Relaxed structures: P63/mmc TiSe(10-10) on Fm-3m TiN(100)

2 cells of TiSe(10-10) on 5 of TiN(100), with [1-210] along [01-3]; the film is strained by −0.9% and −2.0% in the plane and +1.1% along its normal. The learned potential PET-MAD placed the film on the substrate, for up to three pairs of terminations. DFT then relaxed up to 6 Å on each side of the interface, with the rest of the substrate held and the rest of the film rigid, and the same atoms of each slab alone.

The interface (30 N, 16 Se and 46 Ti atoms), relaxed in r2SCAN+rVV10:
92
Lattice="2.9929 5.9858 0 -5.9858 2.9929 0 0 0 38.4" pbc="T T F"
N -5.984 2.993 7.05
N -2.991 2.993 7.05
N 0.001 2.993 7.05
N -2.991 5.985 7.05
N 0.001 5.985 7.05
Ti -1.496 1.494 7.232
Ti -4.489 4.487 7.232
Ti -1.496 4.487 7.232
Ti 1.497 4.487 7.232
Ti -1.496 7.48 7.232
N -1.497 1.495 9.213
Ti -2.995 2.991 9.233
Ti -0.002 2.991 9.233
N -4.49 4.488 9.213
N -1.497 4.488 9.213
N 1.496 4.488 9.213
Ti -2.995 5.984 9.233
Ti -0.002 5.984 9.233
Ti 2.991 5.984 9.233
N -1.497 7.481 9.213
Ti -1.499 1.496 11.313
N -2.993 2.992 11.343
N 0 2.992 11.343
Ti -4.492 4.489 11.313
Ti -1.499 4.489 11.313
Ti 1.494 4.489 11.313
N -2.993 5.984 11.343
N 0 5.985 11.343
N 2.992 5.984 11.343
Ti -1.499 7.482 11.313
N -1.497 1.496 13.411
N -4.49 4.489 13.417
N -1.499 4.488 13.416
N 1.496 4.49 13.416
N -1.498 7.481 13.417
Ti -0.002 0.003 13.462
Ti -2.993 2.989 13.461
Ti -0.001 2.996 13.459
Ti -2.994 5.986 13.46
Ti -0.002 5.983 13.459
Ti -1.497 1.496 15.526
Ti -4.5 4.5 15.534
Ti -1.482 4.491 15.534
Ti 1.48 4.487 15.534
Ti -1.488 7.47 15.534
N -2.998 2.998 15.574
N -0.003 2.992 15.566
N -2.994 5.985 15.581
N 0.002 5.986 15.566
N -2.989 8.972 15.574
N -1.497 1.496 17.596
Ti -2.998 2.998 17.561
Ti -0.011 2.984 17.612
N -1.504 4.497 17.645
N 1.503 4.481 17.646
Ti -2.993 5.985 17.574
Ti 0.01 5.994 17.611
Ti -2.989 8.972 17.56
N -4.489 4.485 17.678
N -1.498 7.485 17.679
Se -0.514 2.887 20.286
Se 0.53 6.102 20.285
Ti -0.211 0.573 21.476
Ti -2.768 2.433 21.465
Ti 1.53 4.021 21.472
Ti -1.505 4.968 21.497
Se -3.877 4.561 22.204
Se -2.092 7.42 22.206
Se -1.502 1.501 23.402
Se 0.025 4.48 23.405
Ti -2.29 3.791 24.135
Ti 2.325 5.223 24.143
Ti 0.756 2.218 24.341
Ti -0.762 6.71 24.341
Se -4.469 2.984 25.336
Se -2.997 5.989 25.338
Se -0.739 2.992 26.356
Se 0.758 5.985 26.356
Ti -0.028 0.765 27.399
Ti -2.947 2.225 27.398
Ti 1.468 3.758 27.399
Ti -1.451 5.218 27.398
Se -3.733 4.488 28.225
Se -2.237 7.481 28.225
Se -1.486 1.503 29.511
Se 0.011 4.496 29.511
Ti 0.937 2.161 30.148
Ti -2.407 3.837 30.145
Ti 2.434 5.154 30.148
Ti -0.91 6.83 30.145
Se -4.478 3 31.464
Se -2.981 5.993 31.464

The strained slab of P63/mmc TiSe(10-10) alone (16 Se and 16 Ti atoms), relaxed in r2SCAN+rVV10:
32
Lattice="2.9929 5.9858 0 -5.9858 2.9929 0 0 0 25.6" pbc="T T F"
Se -0.735 2.984 7.188
Se 0.759 5.979 7.189
Ti -0.126 0.808 8.461
Ti -2.843 2.171 8.451
Ti 1.373 3.803 8.451
Ti -1.347 5.159 8.461
Se -3.73 4.482 9.113
Se -2.231 7.473 9.113
Se -1.492 1.489 10.369
Se 0.017 4.476 10.369
Ti 0.79 2.208 11.175
Ti -2.265 3.756 11.174
Ti 2.296 5.217 11.173
Ti -0.777 6.733 11.176
Se -4.474 2.98 12.266
Se -2.987 5.977 12.266
Se -0.736 2.983 13.289
Se 0.76 5.976 13.289
Ti -0.025 0.757 14.331
Ti -2.944 2.216 14.33
Ti 1.471 3.75 14.331
Ti -1.448 5.209 14.33
Se -3.73 4.479 15.157
Se -2.234 7.472 15.157
Se -1.483 1.495 16.443
Se 0.013 4.487 16.443
Ti 0.94 2.153 17.08
Ti -2.404 3.829 17.078
Ti 2.437 5.146 17.08
Ti -0.907 6.822 17.078
Se -4.475 2.991 18.396
Se -2.979 5.984 18.396
